Relaxed point defects in SrMg8Zn4 (I4/mmm)

Each is one defect in a periodic cell, named by the atoms that it adds and removes. Nearby atoms may have rearranged, and its site needn't be the most stable one. Unless it was free, the lattice is the bulk crystal's, which may come from another functional.

One Sr vacancy (Mg32Sr3Zn16), relaxed in r2SCAN:
51
Lattice="0 0 11.0544 -9.8799 0 -5.5272 0 -9.8799 5.5272" pbc="T T T"
Mg -7.74 0 -2.78
Zn -7.425 -2.455 -1.364
Mg -7.113 -4.943 0
Mg -4.937 -2.767 0
Mg -6.387 0 0
Mg -3.286 0 0
Zn -7.347 -7.347 1.446
Zn -7.425 -2.455 1.364
Zn -2.533 -2.533 1.446
Mg 0 -2.14 2.747
Mg -2.14 0 2.747
Mg -4.94 -8.392 2.764
Mg -8.392 -4.94 2.764
Sr -4.94 -4.94 2.764
Mg -1.488 -4.94 2.764
Mg -4.94 -1.488 2.764
Mg -7.74 0 2.78
Zn -2.533 -7.347 4.082
Zn -7.347 -2.533 4.082
Zn -7.425 -7.425 4.163
Zn -2.455 -2.455 4.163
Mg -4.937 -7.113 5.527
Mg 0 -6.593 5.527
Mg -7.113 -4.937 5.527
Mg -2.767 -4.943 5.527
Mg 0 -3.493 5.527
Mg -4.943 -2.767 5.527
Mg -6.593 0 5.527
Mg -3.493 0 5.527
Sr 0 0 5.527
Zn -7.425 -7.425 6.891
Zn -2.455 -2.455 6.891
Zn -2.533 -7.347 6.973
Zn -7.347 -2.533 6.973
Mg -4.94 -8.392 8.291
Mg 0 -7.74 8.275
Mg -8.392 -4.94 8.291
Sr -4.94 -4.94 8.291
Mg -1.488 -4.94 8.291
Mg 0 -2.14 8.307
Mg -4.94 -1.488 8.291
Mg -2.14 0 8.307
Zn -7.347 -7.347 9.609
Zn -2.533 -2.533 9.609
Zn -2.455 -7.425 9.691
Mg -4.943 -7.113 11.054
Mg 0 -6.387 11.054
Mg -2.767 -4.937 11.054
Mg 0 -3.286 11.054
Zn -2.455 -7.425 12.418
Mg 0 -7.74 13.834

One Mg vacancy (Mg31Sr4Zn16), relaxed in r2SCAN:
51
Lattice="0 0 11.0544 -9.8799 0 -5.5272 0 -9.8799 5.5272" pbc="T T T"
Mg -9.872 -2.176 -2.757
Mg -7.715 0 -2.764
Zn -7.429 -2.422 -1.324
Mg -9.851 -6.429 0
Mg -9.851 -3.451 0
Mg -4.966 -2.766 0
Zn -7.429 -7.458 1.324
Zn -7.429 -2.422 1.324
Zn -2.47 -2.472 1.386
Mg -8.373 -4.94 2.668
Sr -4.956 -4.94 2.723
Mg -4.942 -8.385 2.77
Mg -9.872 -7.704 2.757
Mg -1.485 -4.94 2.781
Mg -9.872 -2.176 2.757
Mg -4.942 -1.495 2.77
Mg -7.715 0 2.764
Mg -2.164 0 2.764
Zn -7.393 -7.37 4.089
Zn -2.477 -7.406 4.146
Zn -7.393 -2.51 4.089
Zn -2.477 -2.474 4.146
Mg -3.452 -9.858 5.527
Mg -6.43 -9.823 5.527
Mg -4.948 -7.073 5.527
Mg -9.863 -6.432 5.527
Mg -7.125 -4.94 5.527
Mg -2.774 -4.94 5.527
Mg -9.863 -3.448 5.527
Mg -4.948 -2.807 5.527
Mg -6.43 -0.057 5.527
Mg -3.452 -0.021 5.527
Zn -2.477 -7.406 6.909
Zn -2.477 -2.474 6.909
Zn -7.393 -7.37 6.965
Zn -7.393 -2.51 6.965
Mg -4.942 -8.385 8.285
Mg -9.872 -7.704 8.297
Sr -4.956 -4.94 8.331
Mg -1.485 -4.94 8.273
Mg -4.942 -1.495 8.285
Mg -2.164 0 8.291
Mg -8.373 -4.94 8.386
Zn -7.429 -7.458 9.73
Zn -2.47 -7.408 9.668
Zn -2.47 -2.472 9.668
Sr 0 -9.866 11.054
Mg -4.966 -7.114 11.054
Mg -2.736 -4.94 11.054
Sr 0 -0.014 11.054
Zn -2.47 -7.408 12.441

One Zn vacancy (Mg32Sr4Zn15), relaxed in r2SCAN:
51
Lattice="0 0 11.0544 -9.8799 0 -5.5272 0 -9.8799 5.5272" pbc="T T T"
Mg -9.871 -2.17 -2.767
Zn -7.41 -2.47 -1.382
Mg -7.133 -4.973 0.009
Mg -9.87 -3.447 0.004
Mg -4.949 -2.77 0.004
Mg -6.423 -0.003 0.006
Zn -7.405 -2.492 1.384
Zn -2.47 -2.47 1.382
Mg -7.687 -9.846 2.754
Mg -4.902 -8.388 2.818
Mg -9.846 -7.687 2.754
Mg -1.487 -4.958 2.766
Mg -8.388 -4.902 2.818
Sr -4.906 -4.906 2.78
Mg -4.958 -1.487 2.766
Mg -7.73 -0.002 2.757
Zn -2.47 -7.41 4.145
Zn -7.41 -2.47 4.145
Zn -2.481 -2.481 4.125
Zn -7.42 -7.42 4.201
Sr -9.865 -9.865 5.499
Mg -3.453 -9.862 5.525
Mg -4.938 -7.09 5.534
Mg -0.038 -6.432 5.473
Mg -7.09 -4.938 5.534
Mg -2.787 -4.941 5.533
Mg -9.862 -3.453 5.525
Mg -4.941 -2.787 5.533
Mg -6.432 -0.038 5.473
Zn -7.41 -7.41 6.909
Zn -2.447 -7.414 6.907
Zn -2.47 -2.47 6.909
Zn -7.414 -2.447 6.907
Mg -2.17 -9.871 8.287
Mg -4.936 -8.396 8.285
Sr -4.955 -4.955 8.319
Mg -1.493 -4.95 8.287
Mg -8.396 -4.936 8.285
Mg 0.001 -2.153 8.285
Mg -4.95 -1.493 8.287
Mg -2.153 0.001 8.285
Zn -7.4 -7.4 9.616
Zn -2.47 -7.41 9.673
Zn -2.459 -2.459 9.693
Sr -0.034 -0.034 11.038
Mg -3.447 -9.87 11.058
Mg -4.973 -7.133 11.064
Mg -0.003 -6.423 11.06
Mg -2.77 -4.949 11.058
Zn -2.492 -7.405 12.438
Mg -0.002 -7.73 13.811
